Relaxed structures from a DFT study of interstitial C in C (Fd-3m)

They can include metastable forms and reference structures, such as a clean host or a free molecule. Learned potentials proposed many of the starting structures, and made any amorphous part.

A periodic cell (C257), relaxed in DD-r2SCAN (17.3% exact exchange):
257
Lattice="-7.0916 7.0916 7.0916 7.0916 -7.0916 7.0916 7.0916 7.0916 -7.0916" pbc="T T T"
C 6.212 6.209 -6.207
C 7.1 5.326 -5.317
C 5.325 7.092 -5.318
C 6.219 4.449 -4.431
C 9.749 4.433 -4.432
C 4.439 6.212 -4.428
C 4.442 9.729 -4.43
C 7.094 3.55 -3.545
C 3.555 3.581 -3.535
C 5.328 5.33 -3.539
C 3.55 7.092 -3.54
C 5.325 8.857 -3.543
C 3.552 10.604 -3.538
C 6.206 2.662 -2.659
C 4.439 4.45 -2.651
C 7.981 4.428 -2.658
C 2.662 6.212 -2.651
C 6.213 6.21 -2.65
C 4.438 7.976 -2.652
C 2.66 2.717 -2.622
C 2.66 9.729 -2.648
C 3.541 1.787 -1.77
C 5.32 3.55 -1.77
C 8.866 3.514 -1.794
C 1.775 3.578 -1.751
C 3.551 5.33 -1.762
C 7.097 5.319 -1.762
C 1.772 7.092 -1.765
C 5.328 7.096 -1.762
C 3.547 8.857 -1.765
C 1.769 10.606 -1.751
C 7.975 2.638 -0.897
C 11.531 2.642 -0.894
C 0.89 2.664 -0.887
C 4.431 2.662 -0.884
C 2.659 4.449 -0.871
C 6.208 4.427 -0.882
C 9.752 4.375 -0.923
C 0.883 6.209 -0.878
C 4.44 6.21 -0.877
C 2.66 7.974 -0.878
C 0.884 9.734 -0.871
C 2.654 11.519 -0.887
C 8.873 5.217 -0.051
C 1.773 1.774 -0.002
C 5.31 1.765 -0.002
C 8.864 1.758 -0.006
C 12.419 1.762 -0.006
C 0.002 3.542 0
C 3.545 3.55 0.004
C 7.083 3.512 -0.007
C 10.647 3.511 -0.01
C 1.773 5.326 0.01
C 5.328 5.319 0.007
C -0.006 7.091 0.007
C 3.549 7.093 0.007
C 1.771 8.857 0.01
C -0.001 10.634 0.004
C 1.771 12.409 -0.002
C 2.653 -0.884 0.885
C 6.196 -0.879 0.883
C 9.753 -0.879 0.884
C 0.89 0.884 0.885
C 4.423 0.883 0.885
C 7.974 0.879 0.884
C 11.53 0.879 0.883
C -0.873 2.643 0.886
C 6.193 2.638 0.885
C 9.754 2.633 0.882
C 2.657 2.659 0.887
C 0.886 4.433 0.888
C 4.432 4.428 0.891
C 7.963 4.367 0.873
C 2.66 6.208 0.892
C 6.22 6.199 0.907
C 0.883 7.976 0.892
C 4.436 7.981 0.888
C -0.888 9.756 0.891
C 2.658 9.751 0.888
C 0.887 11.524 0.887
C 3.535 -1.765 1.772
C 7.084 -1.758 1.772
C 10.643 -1.758 1.774
C 1.772 0 1.773
C 5.31 0 1.773
C 8.863 0 1.773
C 0.008 1.765 1.772
C 3.535 1.765 1.774
C 7.084 1.758 1.774
C 10.643 1.758 1.772
C -1.752 3.514 1.77
C 1.772 3.546 1.773
C 5.296 3.514 1.776
C 8.863 3.504 1.773
C 7.039 5.217 1.783
C -0.004 5.318 1.772
C 3.547 5.318 1.774
C 1.772 7.092 1.773
C 5.326 7.092 1.773
C -0.004 8.866 1.774
C 3.547 8.866 1.772
C 1.772 10.637 1.773
C -1.752 10.669 1.776
C 6.193 -2.638 2.662
C 9.754 -2.633 2.664
C 0.89 -0.884 2.662
C 4.423 -0.883 2.662
C 7.974 -0.879 2.663
C -0.88 0.883 2.662
C 2.653 0.884 2.662
C 6.196 0.879 2.663
C 9.753 0.879 2.663
C 4.416 2.643 2.661
C 7.972 2.633 2.664
C 0.887 2.659 2.66
C -0.888 4.428 2.655
C 2.658 4.433 2.659
C 6.167 4.375 2.662
C 9.763 4.367 2.673
C 7.926 5.98 2.711
C 0.883 6.208 2.655
C 4.436 6.202 2.659
C -0.892 7.981 2.659
C 2.66 7.976 2.655
C -2.624 9.809 2.662
C 0.886 9.751 2.659
C 1.773 -1.774 3.549
C 5.31 -1.765 3.549
C 1.771 1.774 3.549
C -0.001 3.55 3.543
C 3.541 3.542 3.546
C -1.784 5.319 3.54
C 1.771 5.326 3.537
C 5.315 5.305 3.543
C -0.006 7.092 3.54
C 3.549 7.091 3.54
C -1.772 8.878 3.543
C 1.773 8.857 3.537
C 3.545 10.634 3.543
C 7.083 -3.512 3.554
C 8.864 -1.758 3.553
C 0.005 0.001 3.551
C 3.538 -0.001 3.551
C 7.085 -0.001 3.552
C 5.307 1.762 3.552
C 8.862 1.758 3.553
C 7.08 3.511 3.557
C 8.853 5.217 3.598
C 6.208 -4.427 4.428
C 4.431 -2.662 4.43
C 7.975 -2.638 4.443
C 2.657 -0.889 4.437
C 6.197 -0.884 4.44
C 0.886 0.889 4.437
C 4.422 0.882 4.441
C 7.973 0.879 4.44
C 6.196 2.642 4.441
C -0.888 2.662 4.43
C 2.654 2.664 4.433
C -2.665 4.427 4.428
C 0.884 4.449 4.418
C 4.429 4.429 4.433
C -0.896 6.21 4.423
C 2.66 6.209 4.425
C 6.214 6.196 4.423
C -2.671 7.987 4.423
C 0.883 7.974 4.425
C 4.44 7.974 4.423
C 2.659 9.734 4.418
C 7.975 4.375 4.469
C 5.32 -3.55 5.317
C 3.541 -1.787 5.317
C 7.088 -1.765 5.326
C 1.772 0 5.328
C 5.307 -0.004 5.33
C 0.002 1.787 5.317
C 3.538 1.773 5.329
C 7.084 1.762 5.329
C -1.776 3.55 5.317
C 5.315 3.542 5.322
C 1.769 3.578 5.297
C -3.553 5.319 5.309
C -0.007 5.33 5.309
C 3.547 5.327 5.312
C 7.094 5.305 5.322
C -1.784 7.096 5.309
C 1.772 7.092 5.311
C 5.328 7.088 5.309
C -0.004 8.857 5.312
C 3.551 8.854 5.309
C 6.206 -2.662 6.205
C 0.905 -0.892 6.221
C 4.421 -0.895 6.216
C -0.877 0.895 6.216
C 2.638 0.892 6.221
C 6.195 0.882 6.215
C -2.663 2.662 6.205
C 0.883 2.717 6.169
C 4.427 2.664 6.21
C -0.896 4.45 6.198
C 6.204 4.429 6.208
C 2.66 4.454 6.195
C -2.67 6.209 6.197
C 0.882 6.212 6.198
C 4.438 6.208 6.198
C 7.978 6.202 6.201
C -4.435 7.981 6.201
C -0.895 7.976 6.198
C 2.662 7.971 6.198
C 1.762 1.874 7.041
C 5.32 -1.787 7.095
C 0.029 0.023 7.122
C 3.514 -0.023 7.122
C -1.777 1.787 7.095
C 5.307 1.773 7.098
C -3.55 3.55 7.092
C -0.012 3.581 7.081
C 3.552 3.579 7.085
C -1.784 5.33 7.086
C 1.771 5.334 7.086
C 5.325 5.327 7.09
C -7.087 7.091 7.087
C -3.553 7.092 7.087
C -0.007 7.092 7.086
C 3.55 7.091 7.086
C 2.709 -1.111 7.928
C 0.835 1.111 7.928
C 4.468 -2.717 7.976
C 6.199 -0.889 7.98
C 4.415 0.892 7.998
C -0.924 2.717 7.976
C 2.672 2.725 7.965
C -2.675 4.449 7.977
C 0.881 4.458 7.974
C 4.442 4.454 7.977
C 3.596 -1.874 8.855
C 1.772 -0.645 8.865
C 5.309 0 8.865
C 1.772 0.645 8.865
C -0.053 1.874 8.855
C 3.596 1.874 8.875
C -1.796 3.578 8.862
C 1.772 3.587 8.865
C 4.415 -0.892 9.732
C -0.872 0.892 9.732
C -2.66 2.664 9.747
C 2.709 1.111 9.802
C 0.872 2.725 9.765
C 0.029 -0.023 10.608
C 3.514 0.023 10.608
C -1.764 1.773 10.632
C 1.782 1.874 10.689
C 2.638 -0.892 11.509
C 0.905 0.892 11.509
C 1.772 0 12.402
C 0.005 1.773 12.401
C -0.878 0.882 13.289

A periodic cell (C257, charge +1, net moment 1 μB), relaxed in r2SCAN:
257
Lattice="-7.1201 7.1201 7.1201 7.1201 -7.1201 7.1201 7.1201 7.1201 -7.1201" pbc="T T T"
C 6.238 6.234 -6.232
C 7.129 5.349 -5.339
C 5.348 7.12 -5.34
C 6.246 4.468 -4.448
C 4.457 6.237 -4.447
C 4.462 9.768 -4.448
C 3.572 3.592 -3.554
C 7.124 3.566 -3.558
C 10.677 3.56 -3.56
C 5.349 5.35 -3.554
C 3.565 7.12 -3.555
C 5.347 8.891 -3.556
C 3.569 10.647 -3.551
C 6.234 2.674 -2.669
C 8.014 4.449 -2.666
C 4.457 4.466 -2.664
C 2.672 6.236 -2.664
C 6.237 6.235 -2.66
C 4.455 8.008 -2.663
C 2.671 9.771 -2.662
C 2.676 2.715 -2.648
C 3.558 1.789 -1.782
C 8.9 3.537 -1.792
C 1.78 3.583 -1.767
C 5.341 3.563 -1.779
C 3.563 5.348 -1.774
C 7.123 5.34 -1.767
C 1.779 7.12 -1.774
C 5.345 7.122 -1.77
C 3.56 8.893 -1.774
C 1.778 10.657 -1.767
C 0.894 2.671 -0.894
C 4.449 2.671 -0.89
C 8.007 2.651 -0.898
C 11.577 2.654 -0.896
C 6.23 4.445 -0.886
C 9.796 4.406 -0.911
C 2.67 4.461 -0.881
C 0.889 6.233 -0.884
C 4.452 6.233 -0.883
C 2.67 8.007 -0.884
C 0.889 9.779 -0.881
C 4.444 9.794 -0.89
C 2.665 11.569 -0.894
C 1.78 1.779 -0.004
C 5.332 1.771 -0.003
C 8.9 1.766 -0.004
C 7.11 3.526 -0.008
C 10.692 3.528 -0.005
C 0.004 3.554 -0.001
C 3.556 3.56 0.001
C 1.78 5.344 0.006
C 5.338 5.336 0.002
C 8.9 5.254 -0.033
C -0.001 7.12 0.005
C 3.559 7.12 0.005
C 1.779 8.896 0.006
C 0.002 10.68 0.001
C 2.664 -0.887 0.888
C 6.221 -0.883 0.887
C 9.792 -0.883 0.888
C 0.894 0.887 0.888
C 4.441 0.886 0.888
C 8.006 0.883 0.888
C 11.577 0.883 0.887
C 6.217 2.648 0.888
C 9.795 2.646 0.887
C -0.874 2.652 0.889
C 2.667 2.667 0.889
C 0.891 4.448 0.89
C 4.444 4.442 0.893
C 7.991 4.386 0.879
C -0.888 6.227 0.891
C 2.669 6.231 0.894
C 6.224 6.219 0.905
C 0.89 8.01 0.894
C 4.446 8.014 0.891
C -0.885 9.798 0.893
C 2.667 9.792 0.89
C 0.892 11.573 0.889
C 3.549 -1.771 1.78
C 7.112 -1.765 1.78
C 10.686 -1.765 1.781
C 1.779 0 1.78
C 5.331 0 1.78
C 8.899 0 1.78
C 0.009 1.771 1.78
C 3.549 1.771 1.781
C 7.112 1.765 1.781
C 10.686 1.765 1.78
C -1.754 3.527 1.78
C 5.313 3.527 1.781
C 8.899 3.52 1.78
C 1.779 3.557 1.78
C 7.049 5.232 1.776
C 0.002 5.337 1.78
C 3.557 5.337 1.781
C -1.777 7.12 1.78
C 1.779 7.12 1.78
C 5.335 7.12 1.78
C 0.002 8.903 1.781
C 3.557 8.903 1.78
C -1.754 10.713 1.781
C 1.779 10.683 1.78
C 2.667 -2.667 2.671
C 6.217 -2.648 2.672
C 9.795 -2.645 2.674
C 0.894 -0.887 2.673
C 4.441 -0.886 2.673
C 8.006 -0.883 2.673
C -0.882 0.886 2.673
C 2.664 0.887 2.673
C 6.221 0.883 2.674
C 9.792 0.883 2.673
C 8.004 2.646 2.674
C 0.892 2.667 2.671
C 4.433 2.652 2.672
C -0.885 4.442 2.668
C 2.667 4.448 2.67
C 6.185 4.392 2.671
C 9.808 4.386 2.682
C 7.924 6.025 2.69
C 0.89 6.231 2.667
C 4.446 6.227 2.67
C -0.888 8.014 2.67
C 2.669 8.01 2.667
C -2.627 9.848 2.671
C 0.891 9.792 2.67
C 7.13 7.106 3.529
C 7.11 -3.526 3.569
C 1.78 -1.779 3.565
C 5.332 -1.771 3.564
C 8.9 -1.766 3.565
C 0.005 0 3.567
C 3.553 0 3.567
C 7.114 0 3.565
C 1.779 1.779 3.565
C 5.329 1.77 3.566
C 8.899 1.766 3.565
C 7.107 3.528 3.566
C 0.002 3.56 3.56
C 3.554 3.554 3.562
C -1.779 5.336 3.558
C 1.779 5.344 3.555
C 5.33 5.327 3.556
C 8.898 5.254 3.593
C -0.001 7.12 3.556
C 3.559 7.12 3.556
C -1.772 8.914 3.556
C 1.78 8.896 3.555
C 6.23 -4.445 4.447
C -2.671 4.445 4.447
C 0.889 4.461 4.442
C -0.893 6.233 4.444
C 2.67 6.233 4.445
C 6.231 6.222 4.439
C -2.672 8.019 4.439
C 0.889 8.007 4.445
C 4.452 8.008 4.444
C 2.67 9.779 4.442
C 4.449 -2.671 4.451
C 8.007 -2.651 4.458
C 2.669 -0.892 4.458
C 6.224 -0.888 4.457
C 0.89 0.892 4.458
C 4.441 0.885 4.46
C 8.007 0.884 4.456
C -0.89 2.671 4.451
C 2.665 2.671 4.455
C 6.222 2.655 4.456
C 4.444 4.446 4.451
C 8.003 4.406 4.472
C 5.341 -3.563 5.34
C 3.558 -1.789 5.343
C 7.118 -1.773 5.346
C 0.001 1.789 5.343
C 7.116 1.772 5.347
C -1.782 3.563 5.34
C 1.778 3.583 5.328
C 5.338 3.557 5.341
C -3.565 5.34 5.328
C -0.004 5.348 5.334
C 3.56 5.347 5.334
C 7.121 5.331 5.338
C -1.786 7.122 5.331
C 1.779 7.12 5.335
C 5.345 7.118 5.331
C -0.002 8.893 5.334
C 3.563 8.892 5.334
C 1.779 0 5.354
C 5.334 -0.002 5.35
C 3.555 1.78 5.353
C 6.234 -2.674 6.23
C 4.448 -0.898 6.242
C -0.889 0.898 6.242
C 6.227 0.888 6.237
C 0.883 2.715 6.209
C 4.449 2.676 6.234
C 6.23 4.449 6.23
C -0.898 4.466 6.224
C 2.671 4.469 6.222
C -2.679 6.235 6.221
C 0.887 6.236 6.225
C 4.455 6.233 6.224
C 8.01 6.229 6.222
C -4.451 8.012 6.222
C -0.896 8.008 6.224
C 2.672 8.004 6.225
C 0.905 -0.891 6.252
C 2.653 0.891 6.252
C 5.349 -5.35 7.115
C 5.349 -1.794 7.125
C -1.79 1.794 7.125
C 5.341 1.784 7.122
C 1.778 1.866 7.087
C -3.566 3.566 7.119
C -0.013 3.592 7.115
C 3.569 3.594 7.112
C -5.341 5.341 7.116
C 5.347 5.349 7.117
C -1.791 5.35 7.115
C 1.779 5.354 7.116
C -7.115 7.12 7.114
C -3.567 7.12 7.114
C -0.006 7.12 7.116
C 3.565 7.12 7.116
C 0.01 0.014 7.151
C 3.549 -0.014 7.151
C 4.493 -2.728 8.01
C 2.755 -1.095 7.991
C 4.454 0.901 8.025
C 0.804 1.095 7.991
C -0.935 2.728 8.01
C 2.688 2.734 7.999
C -2.687 4.468 8.009
C 0.884 4.475 8.007
C 4.462 4.472 8.008
C 3.63 -1.888 8.904
C 1.779 -0.641 8.9
C 1.779 0.641 8.9
C -0.071 1.888 8.904
C 3.63 1.888 8.896
C -1.807 3.593 8.9
C 1.779 3.6 8.9
C 4.454 -0.901 9.776
C -0.896 0.901 9.776
C 2.755 1.095 9.81
C -2.676 2.678 9.788
C 0.871 2.734 9.802
C 3.549 0.014 10.649
C -1.782 1.784 10.679
C 1.78 1.866 10.713
C 2.653 -0.891 11.549
C 0.905 0.891 11.549
C 1.779 0 12.447
C 0.003 1.78 12.448
C -0.883 0.885 13.341

A periodic cell (C257), relaxed in r2SCAN:
257
Lattice="-7.1201 7.1201 7.1201 7.1201 -7.1201 7.1201 7.1201 7.1201 -7.1201" pbc="T T T"
C 6.237 6.234 -6.232
C 7.128 5.348 -5.338
C 5.347 7.12 -5.34
C 6.244 4.467 -4.448
C 9.788 4.45 -4.45
C 4.457 6.237 -4.446
C 4.46 9.768 -4.448
C 7.122 3.564 -3.56
C 5.349 5.351 -3.553
C 3.565 7.121 -3.554
C 5.346 8.892 -3.557
C 3.566 10.646 -3.552
C 3.57 3.595 -3.549
C 6.231 2.673 -2.669
C 8.013 4.445 -2.669
C 4.457 4.468 -2.662
C 2.672 6.237 -2.662
C 6.238 6.234 -2.661
C 4.456 8.008 -2.662
C 2.671 9.768 -2.659
C 2.671 2.728 -2.633
C 3.556 1.794 -1.777
C 8.902 3.528 -1.801
C 1.782 3.592 -1.758
C 5.341 3.564 -1.777
C 7.125 5.34 -1.769
C 3.565 5.351 -1.769
C 1.779 7.12 -1.772
C 5.349 7.124 -1.769
C 3.561 8.892 -1.772
C 1.776 10.648 -1.758
C 2.668 0.893 -0.894
C 8.007 2.648 -0.9
C 0.893 2.675 -0.89
C 4.449 2.673 -0.887
C 11.577 2.652 -0.898
C 6.233 4.445 -0.885
C 9.791 4.392 -0.926
C 2.67 4.467 -0.875
C 0.887 6.234 -0.882
C 4.458 6.234 -0.88
C 2.671 8.006 -0.882
C 0.888 9.773 -0.875
C 2.664 11.565 -0.89
C 8.909 5.238 -0.051
C 1.78 1.781 -0.002
C 5.332 1.772 -0.002
C 8.9 1.765 -0.006
C 12.469 1.769 -0.006
C 7.112 3.526 -0.007
C 10.69 3.525 -0.01
C 0.002 3.556 0
C 3.559 3.564 0.004
C 1.78 5.348 0.01
C 5.349 5.34 0.007
C -0.006 7.119 0.007
C 3.564 7.121 0.007
C 1.778 8.893 0.01
C -0.001 10.676 0.004
C 1.778 12.459 -0.002
C 2.664 -0.888 0.889
C 6.221 -0.883 0.887
C 9.792 -0.883 0.888
C 0.894 0.888 0.889
C 4.441 0.886 0.888
C 8.006 0.883 0.888
C 11.577 0.883 0.887
C 6.218 2.648 0.889
C 9.794 2.644 0.886
C -0.877 2.653 0.889
C 2.668 2.67 0.891
C 4.449 4.445 0.895
C 7.995 4.384 0.877
C 0.889 4.45 0.892
C 2.671 6.232 0.896
C 6.245 6.224 0.91
C 0.887 8.008 0.896
C 4.454 8.013 0.892
C -0.892 9.795 0.895
C 2.669 9.79 0.892
C 0.89 11.57 0.891
C 3.55 -1.772 1.779
C 7.112 -1.765 1.78
C 10.685 -1.765 1.781
C 1.779 0 1.78
C 5.331 0 1.78
C 8.899 0 1.78
C 0.008 1.772 1.779
C 3.55 1.772 1.782
C 7.112 1.765 1.781
C 10.685 1.765 1.78
C -1.759 3.528 1.777
C 5.317 3.528 1.784
C 8.899 3.518 1.78
C 1.779 3.56 1.78
C 7.067 5.238 1.791
C -0.004 5.339 1.78
C 3.561 5.339 1.781
C 1.779 7.12 1.78
C 5.348 7.12 1.78
C -0.004 8.901 1.781
C 3.561 8.901 1.78
C -1.759 10.712 1.784
C 1.779 10.68 1.78
C 6.218 -2.648 2.672
C 9.794 -2.644 2.675
C 0.894 -0.888 2.672
C 4.441 -0.886 2.673
C 8.006 -0.883 2.673
C -0.883 0.886 2.673
C 2.664 0.888 2.672
C 6.221 0.883 2.674
C 9.792 0.883 2.673
C 8.004 2.644 2.675
C 0.89 2.67 2.67
C 4.434 2.653 2.672
C -0.892 4.445 2.666
C 6.192 4.392 2.672
C 9.803 4.384 2.684
C 2.669 4.45 2.669
C 7.959 6.004 2.72
C 0.887 6.232 2.665
C 4.454 6.227 2.669
C -0.896 8.013 2.669
C 2.671 8.008 2.665
C -2.635 9.848 2.672
C 0.889 9.79 2.669
C 7.112 -3.526 3.568
C 1.78 -1.781 3.563
C 5.332 -1.772 3.563
C 8.9 -1.765 3.567
C 0.005 0.001 3.565
C 3.553 -0.001 3.565
C 7.113 -0.001 3.566
C 1.778 1.781 3.563
C 5.329 1.769 3.567
C 8.898 1.765 3.567
C 7.108 3.525 3.571
C -0.001 3.564 3.557
C 3.555 3.556 3.561
C 8.889 5.238 3.612
C -1.791 5.34 3.554
C 1.778 5.348 3.551
C 5.336 5.326 3.557
C -0.006 7.121 3.554
C 3.564 7.119 3.554
C -1.779 8.914 3.557
C 1.78 8.893 3.551
C 3.559 10.676 3.557
C 6.233 -4.445 4.446
C 4.449 -2.673 4.448
C -0.891 2.673 4.448
C -2.676 4.445 4.446
C 0.888 4.467 4.436
C -0.9 6.234 4.441
C 2.671 6.234 4.442
C 6.239 6.221 4.44
C -2.681 8.019 4.44
C 0.887 8.006 4.442
C 4.458 8.006 4.441
C 2.67 9.773 4.436
C 8.007 -2.648 4.461
C 2.668 -0.893 4.455
C 6.221 -0.887 4.458
C 0.89 0.893 4.455
C 4.44 0.886 4.459
C 8.005 0.883 4.458
C 2.664 2.675 4.451
C 6.221 2.652 4.459
C 4.447 4.447 4.451
C 8.007 4.392 4.487
C 5.341 -3.564 5.338
C 3.556 -1.794 5.338
C 7.117 -1.772 5.348
C 1.779 0 5.349
C 0.002 1.794 5.338
C -1.784 3.564 5.338
C 1.776 3.592 5.319
C 5.337 3.556 5.343
C -3.568 5.34 5.33
C 3.561 5.348 5.333
C 7.122 5.326 5.343
C -0.007 5.351 5.33
C -1.792 7.124 5.33
C 1.779 7.12 5.333
C 5.349 7.116 5.33
C -0.003 8.892 5.333
C 3.565 8.889 5.33
C 5.328 -0.004 5.351
C 3.553 1.78 5.351
C 7.113 1.769 5.351
C 6.231 -2.673 6.23
C 0.909 -0.896 6.246
C 4.439 -0.899 6.241
C -0.881 0.899 6.241
C 2.649 0.896 6.246
C 6.22 0.886 6.24
C -2.674 2.673 6.23
C 0.887 2.728 6.194
C 4.445 2.675 6.235
C 6.229 4.447 6.233
C -0.899 4.468 6.223
C 2.671 4.472 6.22
C -2.681 6.234 6.222
C 0.885 6.237 6.223
C 4.456 6.233 6.223
C 8.01 6.227 6.226
C -0.899 8.008 6.223
C 2.672 8.003 6.223
C 5.341 -1.794 7.124
C -1.784 1.794 7.124
C 5.329 1.78 7.127
C 1.769 1.882 7.069
C -3.565 3.564 7.121
C -0.012 3.595 7.11
C 3.566 3.594 7.113
C 5.346 5.348 7.118
C -1.791 5.351 7.114
C 1.778 5.355 7.114
C -7.115 7.119 7.116
C -3.567 7.121 7.116
C -0.007 7.121 7.115
C 3.565 7.119 7.115
C 0.029 0.022 7.151
C 3.529 -0.022 7.151
C 4.485 -2.728 8.009
C 2.718 -1.116 7.961
C 6.224 -0.893 8.012
C 4.433 0.896 8.03
C 0.839 1.116 7.961
C -0.928 2.728 8.009
C 2.683 2.736 7.997
C -2.686 4.467 8.009
C 0.884 4.476 8.006
C 4.46 4.472 8.009
C 3.61 -1.882 8.89
C 1.779 -0.647 8.901
C 5.33 0 8.901
C 1.779 0.647 8.901
C -0.053 1.882 8.89
C 3.61 1.882 8.911
C -1.803 3.592 8.897
C 1.779 3.602 8.901
C 4.433 -0.896 9.771
C -0.876 0.896 9.771
C 2.718 1.116 9.84
C -2.671 2.675 9.786
C 0.875 2.736 9.804
C 0.029 -0.022 10.65
C 3.529 0.022 10.65
C -1.771 1.78 10.674
C 1.789 1.882 10.732
C 2.649 -0.896 11.555
C 0.909 0.896 11.555
C 1.779 0 12.452
C 0.005 1.78 12.45
C -0.882 0.886 13.342
